Relaxed structures from a DFT study of these cases:
- MoCl5 adsorbed on Ru(0001), with a full layer of H in fcc hollows
- the reaction MoCl5 → MoCl4* + Cl* on Ru(0001), with a full layer of H in fcc hollows

They can include metastable forms and reference structures, such as a clean host or a free molecule. Learned potentials proposed many of the starting structures, and made any amorphous part.

A slab (Cl5H16MoRu64, net moment 1.6 μB), relaxed in r2SCAN+rVV10 with the first 32 atoms held:
86
Lattice="10.788 0 0 -5.394 9.3427 0 0 0 27.5" pbc="T T F"
Ru 0 1.557 6
Ru 2.697 1.557 6
Ru 5.394 1.557 6
Ru 8.091 1.557 6
Ru -1.348 3.893 6
Ru 1.348 3.893 6
Ru 4.045 3.893 6
Ru 6.743 3.893 6
Ru -2.697 6.228 6
Ru 0 6.228 6
Ru 2.697 6.228 6
Ru 5.394 6.228 6
Ru -4.045 8.564 6
Ru -1.348 8.564 6
Ru 1.348 8.564 6
Ru 4.045 8.564 6
Ru 1.348 0.779 8.126
Ru 4.045 0.779 8.126
Ru 6.743 0.779 8.126
Ru 9.44 0.779 8.126
Ru 0 3.114 8.126
Ru 2.697 3.114 8.126
Ru 5.394 3.114 8.126
Ru 8.091 3.114 8.126
Ru -1.348 5.45 8.126
Ru 1.348 5.45 8.126
Ru 4.045 5.45 8.126
Ru 6.743 5.45 8.126
Ru -2.697 7.786 8.126
Ru 0 7.786 8.126
Ru 2.697 7.786 8.126
Ru 5.394 7.786 8.126
Ru -0.005 1.56 10.236
Ru 2.694 1.559 10.233
Ru 5.391 1.559 10.235
Ru 8.088 1.564 10.246
Ru 1.343 3.897 10.232
Ru 4.043 3.897 10.226
Ru 6.744 3.893 10.246
Ru -2.7 6.229 10.236
Ru -0.003 6.228 10.232
Ru 2.694 6.23 10.236
Ru 5.391 6.229 10.231
Ru -4.05 8.565 10.229
Ru -1.351 8.567 10.233
Ru 1.348 8.566 10.225
Ru 4.041 8.568 10.231
Ru -1.355 3.892 10.252
Ru 1.348 0.776 12.338
Ru 4.043 0.78 12.343
Ru 6.737 0.773 12.341
Ru 9.441 0.776 12.345
Ru 0.002 3.116 12.347
Ru 2.697 3.117 12.338
Ru 5.384 3.116 12.341
Ru 4.047 5.448 12.341
Ru -1.348 5.454 12.347
Ru 1.345 5.451 12.345
Ru 6.738 5.457 12.345
Ru -2.702 7.79 12.338
Ru 0 7.788 12.338
Ru 2.694 7.791 12.341
Ru 5.393 7.788 12.341
Ru 8.09 3.116 12.39
H 6.649 2.283 13.346
H 2.695 0 13.378
H 8.089 0.014 13.384
H -1.29 2.293 13.359
H 1.38 2.324 13.354
H 4.037 2.338 13.378
H -2.708 4.747 13.359
H 0.002 4.674 13.377
H 2.692 4.672 13.376
H 5.404 4.665 13.383
H -4.047 7.013 13.379
H -1.345 7.044 13.355
H 1.345 7.006 13.375
H 4.043 7.008 13.371
H -5.393 9.341 13.379
H -0.004 9.337 13.377
Cl 7.923 3.003 15.44
Cl 0.325 2.606 15.958
Cl -1.586 5.954 15.955
Mo -1.203 3.954 16.922
Cl 0.374 4.855 18.331
Cl 8.333 3.239 18.628

A slab (Cl5H16MoRu64, net moment 1.4 μB), relaxed in r2SCAN+rVV10 with the first 32 atoms held:
86
Lattice="10.788 0 0 -5.394 9.3427 0 0 0 27.5" pbc="T T F"
Ru 0 1.557 6
Ru 2.697 1.557 6
Ru 5.394 1.557 6
Ru 8.091 1.557 6
Ru -1.348 3.893 6
Ru 1.348 3.893 6
Ru 4.045 3.893 6
Ru 6.743 3.893 6
Ru -2.697 6.228 6
Ru 0 6.228 6
Ru 2.697 6.228 6
Ru 5.394 6.228 6
Ru -4.045 8.564 6
Ru -1.348 8.564 6
Ru 1.348 8.564 6
Ru 4.045 8.564 6
Ru 1.348 0.779 8.126
Ru 4.045 0.779 8.126
Ru 6.743 0.779 8.126
Ru 9.44 0.779 8.126
Ru 0 3.114 8.126
Ru 2.697 3.114 8.126
Ru 5.394 3.114 8.126
Ru 8.091 3.114 8.126
Ru -1.348 5.45 8.126
Ru 1.348 5.45 8.126
Ru 4.045 5.45 8.126
Ru 6.743 5.45 8.126
Ru -2.697 7.786 8.126
Ru 0 7.786 8.126
Ru 2.697 7.786 8.126
Ru 5.394 7.786 8.126
Ru -0.002 1.56 10.238
Ru 2.694 1.558 10.239
Ru 5.39 1.56 10.234
Ru 8.088 1.56 10.233
Ru -1.352 3.894 10.236
Ru 1.344 3.895 10.235
Ru 4.043 3.895 10.231
Ru 6.739 3.895 10.236
Ru -2.7 6.231 10.229
Ru -0.004 6.23 10.233
Ru 2.693 6.23 10.235
Ru 5.391 6.23 10.233
Ru -4.049 8.567 10.238
Ru -1.352 8.566 10.236
Ru 1.345 8.566 10.236
Ru 4.042 8.566 10.236
Ru 1.348 0.78 12.347
Ru 4.044 0.78 12.348
Ru 6.741 0.781 12.345
Ru 9.436 0.782 12.344
Ru -0.004 3.117 12.346
Ru 2.694 3.114 12.342
Ru 5.394 3.114 12.341
Ru 8.089 3.114 12.346
Ru -1.351 5.452 12.343
Ru 1.347 5.452 12.345
Ru 4.042 5.453 12.34
Ru 6.741 5.453 12.343
Ru -2.699 7.786 12.344
Ru -0.001 7.786 12.345
Ru 2.694 7.786 12.345
Ru 5.391 7.785 12.344
H 8.088 0.002 13.38
H -1.348 2.333 13.383
H 4.032 2.341 13.363
H 6.739 2.334 13.381
H 1.357 2.367 13.367
H -0.01 4.681 13.375
H 2.688 4.67 13.37
H 5.405 4.681 13.364
H 8.088 4.673 13.378
H -1.349 7.009 13.379
H 1.347 7.009 13.381
H 4.043 7.01 13.379
H 6.739 7.011 13.381
H -2.683 9.321 13.367
H 0.015 9.334 13.371
H 5.363 9.327 13.362
Cl 1.233 0.681 15.837
Cl 4.16 3.848 15.925
Cl 4.374 0.703 16.08
Cl 1.022 3.796 16.287
Mo 2.708 2.237 16.64
Cl 2.756 2.141 18.835

A slab (Cl5H16MoRu64, net moment 1.4 μB), relaxed in r2SCAN+rVV10 with the first 32 atoms held:
86
Lattice="10.788 0 0 -5.394 9.3427 0 0 0 27.5" pbc="T T F"
Ru 0 1.557 6
Ru 2.697 1.557 6
Ru 5.394 1.557 6
Ru 8.091 1.557 6
Ru -1.348 3.893 6
Ru 1.348 3.893 6
Ru 4.045 3.893 6
Ru 6.743 3.893 6
Ru -2.697 6.228 6
Ru 0 6.228 6
Ru 2.697 6.228 6
Ru 5.394 6.228 6
Ru -4.045 8.564 6
Ru -1.348 8.564 6
Ru 1.348 8.564 6
Ru 4.045 8.564 6
Ru 1.348 0.779 8.126
Ru 4.045 0.779 8.126
Ru 6.743 0.779 8.126
Ru 9.44 0.779 8.126
Ru 0 3.114 8.126
Ru 2.697 3.114 8.126
Ru 5.394 3.114 8.126
Ru 8.091 3.114 8.126
Ru -1.348 5.45 8.126
Ru 1.348 5.45 8.126
Ru 4.045 5.45 8.126
Ru 6.743 5.45 8.126
Ru -2.697 7.786 8.126
Ru 0 7.786 8.126
Ru 2.697 7.786 8.126
Ru 5.394 7.786 8.126
Ru -0.004 1.559 10.232
Ru 2.694 1.56 10.235
Ru 5.391 1.559 10.236
Ru 8.089 1.56 10.235
Ru -1.353 3.896 10.239
Ru 1.346 3.895 10.233
Ru 4.042 3.896 10.234
Ru 6.739 3.895 10.236
Ru -2.699 6.23 10.238
Ru -0.003 6.23 10.237
Ru 2.694 6.231 10.235
Ru 5.391 6.23 10.23
Ru -4.049 8.566 10.233
Ru -1.352 8.567 10.236
Ru 1.346 8.566 10.233
Ru 4.042 8.566 10.237
Ru 1.348 0.78 12.34
Ru 4.042 0.781 12.345
Ru 6.741 0.78 12.344
Ru 9.435 0.779 12.341
Ru -0.002 3.117 12.341
Ru 2.695 3.115 12.345
Ru 5.391 3.115 12.345
Ru 8.089 3.116 12.349
Ru -1.351 5.45 12.346
Ru 1.348 5.452 12.343
Ru 4.044 5.451 12.344
Ru 6.74 5.451 12.345
Ru -2.7 7.789 12.344
Ru 0 7.788 12.343
Ru 2.693 7.788 12.346
Ru 5.393 7.786 12.343
H 2.696 0.002 13.38
H 5.393 0.002 13.378
H 8.086 0.003 13.382
H -1.34 2.349 13.362
H 1.345 2.341 13.37
H 4.044 2.336 13.381
H 6.724 2.326 13.371
H 0.023 4.648 13.362
H 2.704 4.677 13.374
H 5.393 4.67 13.381
H 8.064 4.674 13.37
H -4.043 7.007 13.381
H -1.351 7.042 13.361
H 1.341 7.007 13.383
H 4.044 7.01 13.378
H 5.397 9.328 13.362
Cl -1.205 5.61 15.842
Cl -0.159 1.425 15.918
Cl 7.881 2.97 16.084
Cl 1.519 4.075 16.28
Mo -0.71 3.521 16.639
Cl -0.816 3.534 18.834

A slab (Cl5H16MoRu64, net moment 1.8 μB), relaxed in r2SCAN+rVV10 with the first 32 atoms held:
86
Lattice="10.788 0 0 -5.394 9.3427 0 0 0 27.5" pbc="T T F"
Ru 0 1.557 6
Ru 2.697 1.557 6
Ru 5.394 1.557 6
Ru 8.091 1.557 6
Ru -1.348 3.893 6
Ru 1.348 3.893 6
Ru 4.045 3.893 6
Ru 6.743 3.893 6
Ru -2.697 6.228 6
Ru 0 6.228 6
Ru 2.697 6.228 6
Ru 5.394 6.228 6
Ru -4.045 8.564 6
Ru -1.348 8.564 6
Ru 1.348 8.564 6
Ru 4.045 8.564 6
Ru 1.348 0.779 8.126
Ru 4.045 0.779 8.126
Ru 6.743 0.779 8.126
Ru 9.44 0.779 8.126
Ru 0 3.114 8.126
Ru 2.697 3.114 8.126
Ru 5.394 3.114 8.126
Ru 8.091 3.114 8.126
Ru -1.348 5.45 8.126
Ru 1.348 5.45 8.126
Ru 4.045 5.45 8.126
Ru 6.743 5.45 8.126
Ru -2.697 7.786 8.126
Ru 0 7.786 8.126
Ru 2.697 7.786 8.126
Ru 5.394 7.786 8.126
Ru -0.004 1.564 10.231
Ru 8.091 1.56 10.213
Ru -1.347 3.893 10.224
Ru 1.354 3.885 10.247
Ru 6.733 3.894 10.215
Ru -0.002 6.228 10.22
Ru 2.695 6.231 10.233
Ru 5.393 6.23 10.226
Ru -4.044 8.567 10.227
Ru -1.358 8.573 10.234
Ru 1.349 8.567 10.226
Ru 4.046 8.568 10.227
Ru 2.699 1.564 10.269
Ru 5.379 1.555 10.266
Ru 4.037 3.886 10.257
Ru -2.699 6.243 10.262
Ru 6.779 0.783 12.33
Ru 9.409 0.776 12.325
Ru -0.026 3.139 12.326
Ru 5.413 3.133 12.342
Ru 8.086 3.114 12.325
Ru -1.334 5.443 12.339
Ru 6.73 5.44 12.342
Ru 1.339 5.452 12.336
Ru 4.058 5.459 12.342
Ru -2.698 7.783 12.326
Ru 0.005 7.767 12.316
Ru 2.702 7.788 12.339
Ru 5.389 7.77 12.329
Ru 1.375 0.741 12.397
Ru 4.033 0.733 12.411
Ru 2.693 3.137 12.427
H 10.742 0.007 13.3
H 1.226 2.268 13.28
H 4.149 2.338 13.302
H 9.415 2.344 13.343
H 2.703 4.837 13.349
H 0.187 9.279 13.3
H 6.735 2.322 13.382
H -2.692 4.672 13.363
H 0.024 4.667 13.4
H 5.367 4.671 13.407
H -1.334 6.986 13.36
H 1.346 7.004 13.365
H 4.045 7.011 13.377
H 6.74 6.984 13.362
H 2.703 9.339 13.391
H 1.653 0.331 13.969
Cl 3.926 0.224 14.954
Cl 2.6 3.176 15.215
Mo 1.804 0.947 15.844
Cl -0.32 1.747 15.787
Cl -4.291 8.085 16.088
Cl 2.569 1.141 17.947

A slab (Cl5H16MoRu64, net moment 1.5 μB), relaxed in r2SCAN+rVV10 with the first 32 atoms held:
86
Lattice="10.788 0 0 -5.394 9.3427 0 0 0 27.5" pbc="T T F"
Ru 0 1.557 6
Ru 2.697 1.557 6
Ru 5.394 1.557 6
Ru 8.091 1.557 6
Ru -1.348 3.893 6
Ru 1.348 3.893 6
Ru 4.045 3.893 6
Ru 6.743 3.893 6
Ru -2.697 6.228 6
Ru 0 6.228 6
Ru 2.697 6.228 6
Ru 5.394 6.228 6
Ru -4.045 8.564 6
Ru -1.348 8.564 6
Ru 1.348 8.564 6
Ru 4.045 8.564 6
Ru 1.348 0.779 8.126
Ru 4.045 0.779 8.126
Ru 6.743 0.779 8.126
Ru 9.44 0.779 8.126
Ru 0 3.114 8.126
Ru 2.697 3.114 8.126
Ru 5.394 3.114 8.126
Ru 8.091 3.114 8.126
Ru -1.348 5.45 8.126
Ru 1.348 5.45 8.126
Ru 4.045 5.45 8.126
Ru 6.743 5.45 8.126
Ru -2.697 7.786 8.126
Ru 0 7.786 8.126
Ru 2.697 7.786 8.126
Ru 5.394 7.786 8.126
Ru -0.007 1.557 10.25
Ru 2.693 1.56 10.23
Ru 5.392 1.561 10.229
Ru 8.092 1.557 10.245
Ru -1.352 3.895 10.233
Ru 1.346 3.892 10.229
Ru 4.043 3.895 10.233
Ru 6.738 3.893 10.229
Ru -2.701 6.23 10.232
Ru -0.003 6.23 10.233
Ru 2.696 6.231 10.229
Ru 5.39 6.231 10.23
Ru -4.05 8.567 10.239
Ru -1.352 8.567 10.232
Ru 1.346 8.567 10.233
Ru 4.042 8.571 10.249
Ru 1.352 0.777 12.345
Ru 4.045 0.78 12.34
Ru 6.736 0.778 12.342
Ru -0.001 3.123 12.341
Ru 2.695 3.117 12.34
Ru 5.394 3.114 12.342
Ru 8.089 3.121 12.342
Ru 6.74 5.449 12.339
Ru -1.351 5.452 12.342
Ru 1.347 5.45 12.341
Ru 4.043 5.452 12.34
Ru -2.698 7.786 12.343
Ru -0.002 7.787 12.341
Ru 2.689 7.782 12.341
Ru 5.397 7.784 12.345
Ru 9.439 0.779 12.391
H 5.388 0.003 13.378
H 4.04 2.335 13.376
H 6.755 2.329 13.381
H -1.347 2.431 13.358
H 1.335 2.355 13.363
H 0.003 4.679 13.378
H 2.697 4.672 13.376
H 5.392 4.676 13.377
H 8.085 4.677 13.377
H -4.023 6.994 13.368
H -1.351 7.009 13.377
H 1.343 6.999 13.377
H 4.021 7.01 13.364
H -5.333 9.309 13.357
H -2.676 9.33 13.37
H 2.615 9.294 13.358
Cl 9.303 0.861 15.448
Cl 5.21 7.253 15.939
Cl 1.714 1.272 15.953
Mo -5.2 9.252 16.911
Cl -3.605 8.345 18.299
Cl 9.739 0.606 18.631

A slab (Cl5H16MoRu64, net moment 1.8 μB), relaxed in r2SCAN+rVV10 with the first 32 atoms held:
86
Lattice="10.788 0 0 -5.394 9.3427 0 0 0 27.5" pbc="T T F"
Ru 0 1.557 6
Ru 2.697 1.557 6
Ru 5.394 1.557 6
Ru 8.091 1.557 6
Ru -1.348 3.893 6
Ru 1.348 3.893 6
Ru 4.045 3.893 6
Ru 6.743 3.893 6
Ru -2.697 6.228 6
Ru 0 6.228 6
Ru 2.697 6.228 6
Ru 5.394 6.228 6
Ru -4.045 8.564 6
Ru -1.348 8.564 6
Ru 1.348 8.564 6
Ru 4.045 8.564 6
Ru 1.348 0.779 8.126
Ru 4.045 0.779 8.126
Ru 6.743 0.779 8.126
Ru 9.44 0.779 8.126
Ru 0 3.114 8.126
Ru 2.697 3.114 8.126
Ru 5.394 3.114 8.126
Ru 8.091 3.114 8.126
Ru -1.348 5.45 8.126
Ru 1.348 5.45 8.126
Ru 4.045 5.45 8.126
Ru 6.743 5.45 8.126
Ru -2.697 7.786 8.126
Ru 0 7.786 8.126
Ru 2.697 7.786 8.126
Ru 5.394 7.786 8.126
Ru -0.005 1.564 10.231
Ru 8.091 1.56 10.213
Ru -1.347 3.893 10.223
Ru 1.354 3.885 10.247
Ru 6.733 3.894 10.215
Ru -0.002 6.228 10.22
Ru 2.695 6.231 10.233
Ru 5.393 6.23 10.226
Ru -4.044 8.567 10.227
Ru -1.358 8.573 10.234
Ru 1.349 8.567 10.226
Ru 4.046 8.568 10.227
Ru 2.7 1.565 10.269
Ru 5.379 1.555 10.267
Ru 4.036 3.885 10.257
Ru -2.699 6.243 10.262
Ru 6.779 0.784 12.329
Ru 9.409 0.776 12.326
Ru -0.027 3.14 12.326
Ru 5.413 3.134 12.343
Ru 8.086 3.114 12.325
Ru -1.334 5.444 12.339
Ru 6.73 5.44 12.342
Ru 1.339 5.452 12.336
Ru 4.058 5.459 12.342
Ru -2.698 7.785 12.326
Ru 0.005 7.767 12.315
Ru 2.702 7.788 12.339
Ru 5.388 7.77 12.328
Ru 1.375 0.742 12.395
Ru 4.033 0.733 12.411
Ru 2.693 3.137 12.426
H 10.743 0.006 13.3
H 1.226 2.27 13.279
H 4.15 2.337 13.302
H 9.416 2.344 13.345
H 2.702 4.836 13.35
H 0.186 9.281 13.299
H 6.735 2.322 13.382
H -2.692 4.673 13.363
H 0.024 4.667 13.4
H 5.366 4.671 13.407
H -1.334 6.985 13.36
H 1.346 7.004 13.365
H 4.045 7.011 13.378
H 6.74 6.985 13.362
H 2.702 9.339 13.392
H 1.65 0.345 13.971
Cl 3.923 0.215 14.954
Cl 2.599 3.17 15.218
Mo 1.805 0.945 15.85
Cl -0.323 1.738 15.793
Cl -4.294 8.084 16.082
Cl 2.57 1.142 17.95

A slab (Cl5H16MoRu64, net moment 1.9 μB), relaxed in r2SCAN+rVV10 with the first 32 atoms held:
86
Lattice="10.788 0 0 -5.394 9.3427 0 0 0 27.5" pbc="T T F"
Ru 0 1.557 6
Ru 2.697 1.557 6
Ru 5.394 1.557 6
Ru 8.091 1.557 6
Ru -1.348 3.893 6
Ru 1.348 3.893 6
Ru 4.045 3.893 6
Ru 6.743 3.893 6
Ru -2.697 6.228 6
Ru 0 6.228 6
Ru 2.697 6.228 6
Ru 5.394 6.228 6
Ru -4.045 8.564 6
Ru -1.348 8.564 6
Ru 1.348 8.564 6
Ru 4.045 8.564 6
Ru 1.348 0.779 8.126
Ru 4.045 0.779 8.126
Ru 6.743 0.779 8.126
Ru 9.44 0.779 8.126
Ru 0 3.114 8.126
Ru 2.697 3.114 8.126
Ru 5.394 3.114 8.126
Ru 8.091 3.114 8.126
Ru -1.348 5.45 8.126
Ru 1.348 5.45 8.126
Ru 4.045 5.45 8.126
Ru 6.743 5.45 8.126
Ru -2.697 7.786 8.126
Ru 0 7.786 8.126
Ru 2.697 7.786 8.126
Ru 5.394 7.786 8.126
Ru 2.689 1.566 10.235
Ru 8.094 1.558 10.228
Ru -1.348 3.895 10.234
Ru 1.344 3.891 10.237
Ru 4.039 3.889 10.235
Ru 6.74 3.895 10.22
Ru -0.007 6.226 10.231
Ru 2.693 6.229 10.226
Ru 5.396 6.23 10.224
Ru -4.05 8.566 10.229
Ru -1.351 8.567 10.23
Ru 1.343 8.568 10.228
Ru 4.047 8.573 10.234
Ru -0.003 1.561 10.265
Ru 5.389 1.556 10.254
Ru -2.696 6.231 10.258
Ru 6.752 0.773 12.342
Ru 9.411 0.758 12.342
Ru 2.72 3.145 12.332
Ru 5.395 3.132 12.343
Ru 8.065 3.114 12.327
Ru 4.048 5.448 12.333
Ru 6.73 5.439 12.341
Ru -1.347 5.458 12.341
Ru 1.354 5.469 12.33
Ru 0.018 7.776 12.333
Ru 2.693 7.79 12.335
Ru 5.369 7.776 12.332
Ru 1.376 0.746 12.35
Ru 4.028 0.77 12.355
Ru -2.699 7.803 12.356
Ru -0.011 3.13 12.5
H 1.366 2.32 13.29
H 9.367 2.324 13.336
H -1.317 6.989 13.349
H 6.707 6.963 13.349
H 5.355 9.322 13.34
H 6.73 2.328 13.378
H 4.085 2.372 13.352
H 0.036 4.733 13.356
H 2.689 4.71 13.368
H 5.387 4.675 13.393
H 8.076 4.67 13.366
H 1.347 7.008 13.382
H 4.047 7.008 13.374
H 0.048 9.333 13.351
H 2.677 9.327 13.392
H -0.009 3.099 14.161
Cl -2.709 9.341 14.302
Cl 9.856 1.109 15.937
Cl 2.263 3.267 15.878
Cl -1.21 4.959 15.944
Mo 0.045 3.114 16.255
Cl 0.096 3.107 18.519
